Relaxed structures: La3AgO6

In La3AgO6, one La atom in 12 (6-fold site) was replaced by Lu or Ra. All runs used one cell of 40 atoms, in which the atoms and the lattice relaxed.

La3AgO6 (P2/m), relaxed in r2SCAN+D3(BJ):
{"group": "P2/m", "cell": {"a": 3.968, "b": 5.735, "c": 6.948, "beta": 104.32}, "sites": [["Ag", "1a", 0, 0, 0], ["La", "1c", 0, 0, 0.5], ["La", "2n", 0.3847, 0.5, 0.2251], ["O", "2l", 0.5, 0.2533, 0.5], ["O", "4o", 0.1392, 0.2489, 0.8335]]}

La3AgO6 (P2/m), relaxed in r2SCANh:
{"group": "P2/m", "cell": {"a": 3.972, "b": 5.743, "c": 6.964, "beta": 104.1}, "sites": [["Ag", "1a", 0, 0, 0], ["La", "1c", 0, 0, 0.5], ["La", "2n", 0.3855, 0.5, 0.2259], ["O", "2l", 0.5, 0.254, 0.5], ["O", "4o", 0.1368, 0.248, 0.8337]]}

Lu substituting for La (6-fold site) in La3AgO6 (P2/m), 1 in 12, relaxed in r2SCAN:
40
Lattice="-1.6749 5.6217 6.8533 -1.6001 -5.8396 6.687 6.2418 -0.0567 6.7171" pbc="T T T"
La -0.808 -0.049 3.362
La 3.106 -0.029 3.353
O -0.813 -1.477 5.521
O 3.122 -1.49 5.609
O -0.834 1.347 5.65
O 3.122 1.35 5.698
O -0.853 4.209 5.691
Ag -1.591 -0.131 6.769
Ag 2.248 -0.11 6.758
O 1.379 -4.346 7.786
O 1.361 -1.595 7.826
O 1.455 1.311 7.913
La 3.427 -2.963 8.204
La -0.525 2.741 8.348
La 3.461 2.769 8.279
Lu -0.46 -2.991 8.411
O 3.45 -4.398 10.026
O -0.434 -4.378 10.06
O -0.452 -1.652 10.099
O 3.432 -1.581 10.067
La -2.446 -0.168 10.132
La 1.469 -0.136 10.123
O 3.45 1.335 10.104
O 3.431 4.148 10.145
O -0.494 1.296 10.172
O -0.513 4.134 10.213
La 3.505 -3.016 11.928
La -0.463 -3.043 11.971
La 3.43 2.714 11.997
La -0.537 2.687 12.087
O -2.468 1.197 12.331
O 1.503 -1.583 12.427
O 1.466 1.259 12.421
Ag -3.229 -0.195 13.539
Ag 0.61 -0.166 13.529
O 3.998 -4.395 14.566
O 3.98 -1.709 14.605
O -0.164 -1.63 14.642
O 3.775 1.199 14.655
O 3.755 4.156 14.698

Lu substituting for La (6-fold site) in La3AgO6 (P2/m), 1 in 12, relaxed in PBEsol:
40
Lattice="-1.6644 5.5767 6.7859 -1.5901 -5.7925 6.6209 6.1949 -0.056 6.649" pbc="T T T"
La -0.805 -0.049 3.33
La 3.085 -0.027 3.318
O -0.8 -1.472 5.47
O 3.104 -1.483 5.547
O -0.826 1.341 5.591
O 3.1 1.344 5.632
O -0.845 4.171 5.632
Ag -1.585 -0.128 6.701
Ag 2.233 -0.108 6.688
O 1.378 -4.309 7.717
O 1.36 -1.583 7.756
O 1.439 1.304 7.836
La 3.408 -2.939 8.123
La 3.431 2.746 8.197
Lu -0.46 -2.967 8.317
La -0.52 2.72 8.261
O 3.427 -4.365 9.932
O -0.436 -4.349 9.958
O -0.454 -1.632 9.998
O 3.409 -1.565 9.973
La -2.432 -0.166 10.034
La 1.458 -0.137 10.021
O 3.42 1.322 10.005
O 3.402 4.118 10.046
O -0.493 1.283 10.07
O -0.512 4.103 10.111
La 3.474 -2.992 11.818
La -0.467 -3.018 11.854
La 3.398 2.693 11.883
La -0.534 2.666 11.966
O -2.446 1.194 12.214
O 1.491 -1.574 12.294
O 1.458 1.254 12.291
Ag -3.213 -0.195 13.405
Ag 0.606 -0.165 13.392
O 3.947 -4.359 14.419
O 3.93 -1.694 14.458
O -0.17 -1.62 14.498
O 3.738 1.197 14.509
O 3.719 4.116 14.551

Lu substituting for La (6-fold site) in La3AgO6 (P2/m), 1 in 12, relaxed in r2SCAN+D3(BJ):
40
Lattice="-1.6765 5.6053 6.8238 -1.6018 -5.8224 6.6579 6.2143 -0.0563 6.6799" pbc="T T T"
La -0.809 -0.047 3.347
La 3.093 -0.029 3.335
O -0.809 -1.477 5.502
O 3.111 -1.488 5.581
O -0.832 1.343 5.626
O 3.112 1.345 5.669
O -0.851 4.198 5.668
Ag -1.593 -0.13 6.74
Ag 2.234 -0.11 6.724
O 1.363 -4.332 7.749
O 1.345 -1.591 7.789
O 1.438 1.307 7.874
La 3.407 -2.954 8.16
La 3.44 2.761 8.236
La -0.533 2.734 8.306
Lu -0.47 -2.982 8.363
O -0.443 -4.367 10.011
O 3.43 -4.386 9.979
O 3.412 -1.575 10.02
O -0.46 -1.645 10.05
La -2.448 -0.169 10.087
La 1.454 -0.136 10.075
O -0.504 1.291 10.126
O 3.427 1.33 10.056
O 3.409 4.137 10.097
O -0.522 4.123 10.167
La -0.473 -3.034 11.918
La 3.482 -3.007 11.874
La 3.407 2.707 11.944
La -0.546 2.679 12.034
O -2.466 1.197 12.283
O 1.491 -1.577 12.369
O 1.453 1.257 12.363
Ag -3.233 -0.195 13.482
Ag 0.594 -0.165 13.466
O 3.961 -4.384 14.493
O 3.943 -1.701 14.532
O -0.183 -1.624 14.574
O 3.741 1.197 14.58
O 3.722 4.143 14.623

Lu substituting for La (6-fold site) in La3AgO6 (P2/m), 1 in 12, relaxed in r2SCANh:
40
Lattice="-1.6677 5.6126 6.8448 -1.593 -5.8301 6.6787 6.2327 -0.0567 6.7132" pbc="T T T"
La -0.804 -0.049 3.358
La 3.101 -0.03 3.351
O -0.813 -1.472 5.52
O 3.114 -1.484 5.608
O -0.833 1.34 5.646
O 3.114 1.343 5.695
O -0.852 4.208 5.687
Ag -1.585 -0.131 6.76
Ag 2.248 -0.109 6.752
O 1.387 -4.344 7.775
O 1.369 -1.587 7.815
O 1.462 1.303 7.903
La 3.426 -2.958 8.197
La -0.517 2.737 8.34
La 3.461 2.764 8.274
Lu -0.455 -2.986 8.4
O -0.427 -4.371 10.049
O 3.448 -4.39 10.015
O -0.445 -1.65 10.089
O 3.43 -1.579 10.056
La -2.435 -0.168 10.119
La 1.471 -0.135 10.112
O 3.448 1.334 10.094
O 3.43 4.14 10.135
O -0.488 1.296 10.161
O -0.506 4.125 10.202
La 3.503 -3.011 11.912
La -0.457 -3.038 11.955
La 3.43 2.71 11.983
La -0.53 2.683 12.072
O -2.462 1.192 12.322
O 1.502 -1.576 12.416
O 1.465 1.253 12.411
Ag -3.215 -0.195 13.522
Ag 0.618 -0.167 13.514
O 3.998 -4.397 14.551
O 3.98 -1.697 14.59
O -0.15 -1.622 14.624
O 3.781 1.194 14.638
O 3.761 4.153 14.681

Ra substituting for La (6-fold site) in La3AgO6 (P2/m), 1 in 12, spin-polarized, relaxed in r2SCAN:
40
Lattice="-1.6698 5.6743 6.9429 -1.5942 -5.8947 6.775 6.354 -0.0577 6.8378" pbc="T T T"
La 3.186 -0.026 3.441
La -0.824 -0.07 3.461
O 1.15 1.337 3.572
O -0.823 -4.48 5.585
O -0.843 -1.479 5.628
O 3.183 -1.497 5.664
O 3.176 1.379 5.664
O -0.839 1.366 5.759
O -0.858 4.241 5.8
Ag 2.418 -0.053 6.84
O 5.362 1.273 7.926
O 1.695 -1.455 8.023
O 1.567 1.353 8.002
Ra -0.428 -3.016 8.278
La 3.583 -2.991 8.378
La -0.461 2.767 8.447
La 3.507 2.793 8.466
O 3.573 -4.431 10.219
O 3.555 -1.606 10.26
La -2.456 -0.151 10.32
La 1.554 -0.143 10.3
O -0.449 1.342 10.301
O 3.541 1.347 10.321
O -0.467 4.138 10.341
O -0.464 -1.536 10.391
O 3.522 4.185 10.362
La -0.423 -3.072 12.133
La 3.551 -3.045 12.1
La -0.461 2.713 12.165
La 3.522 2.739 12.192
O 1.562 -1.612 12.481
O 1.532 1.263 12.565
Ag 0.786 -0.225 13.698
Ag 4.67 -0.144 13.669
Ag 4.632 5.593 13.752
O 3.747 -1.542 14.746
O -0.046 -1.674 14.818
O 0.046 1.134 14.921
O 3.911 1.259 14.879
O 3.892 4.145 14.921

Ra substituting for La (6-fold site) in La3AgO6 (P2/m), 1 in 12, spin-polarized, relaxed in PBEsol:
40
Lattice="-1.6554 5.6268 6.8772 -1.5804 -5.8451 6.7108 6.3003 -0.0571 6.7733" pbc="T T T"
La -0.814 -0.065 3.426
La 3.156 -0.026 3.408
O 1.144 1.323 3.535
O -0.817 -4.437 5.528
O -0.837 -1.472 5.571
O 3.161 -1.486 5.606
O 3.153 1.375 5.61
O -0.829 1.358 5.696
O -0.848 4.203 5.737
Ag 2.398 -0.052 6.776
O 1.676 -1.451 7.945
O 1.549 1.343 7.934
O 5.316 1.263 7.866
Ra -0.424 -2.99 8.198
La 3.557 -2.966 8.295
La -0.452 2.744 8.368
La 3.486 2.77 8.381
O 3.541 -4.399 10.119
O 3.523 -1.587 10.16
La -2.432 -0.154 10.22
La 1.538 -0.141 10.202
O -0.445 1.33 10.207
O 3.511 1.332 10.222
O -0.463 4.105 10.247
O -0.456 -1.52 10.289
O 3.493 4.153 10.263
La -0.424 -3.046 12.015
La 3.517 -3.02 11.982
La -0.461 2.691 12.059
La 3.49 2.716 12.075
O 1.554 -1.605 12.362
O 1.525 1.255 12.442
Ag 4.63 -0.143 13.541
Ag 0.781 -0.223 13.569
Ag 4.592 5.547 13.623
O 3.716 -1.53 14.621
O -0.05 -1.661 14.686
O 3.877 1.254 14.744
O 0.04 1.132 14.778
O 3.859 4.105 14.785

Ra substituting for La (6-fold site) in La3AgO6 (P2/m), 1 in 12, spin-polarized, relaxed in r2SCAN+D3(BJ):
40
Lattice="-1.6776 5.6587 6.9028 -1.6022 -5.878 6.7354 6.3267 -0.0571 6.7842" pbc="T T T"
La 3.172 -0.031 3.411
O 1.147 1.332 3.553
O -0.827 -4.467 5.553
O -0.847 -1.476 5.597
O 3.175 -1.491 5.627
O 3.169 1.383 5.638
O -0.841 1.364 5.724
O -0.859 4.228 5.765
Ag 2.398 -0.053 6.794
O 1.54 1.348 7.949
O 5.337 1.266 7.875
O 1.66 -1.459 7.955
Ra -0.448 -3.007 8.233
La 3.554 -2.982 8.309
La -0.479 2.76 8.395
La 3.483 2.786 8.396
O 3.543 -4.425 10.141
O 3.524 -1.593 10.182
La 1.532 -0.137 10.23
La 5.5 -0.127 10.22
O -0.467 1.336 10.24
O 3.515 1.339 10.245
O -0.475 -1.529 10.333
O -0.485 4.13 10.28
O 3.497 4.178 10.287
La 3.526 -3.036 12.015
La -0.439 -3.063 12.068
La -0.48 2.706 12.105
La 3.497 2.732 12.11
O 1.548 -1.614 12.415
O 1.517 1.259 12.487
Ag 0.758 -0.222 13.612
Ag 4.637 -0.142 13.576
Ag 4.6 5.577 13.659
O -0.081 -1.668 14.726
O 3.715 -1.534 14.655
O 0.002 1.139 14.814
O 3.87 1.26 14.776
O 3.851 4.131 14.818
La 3.859 -0.207 17.04
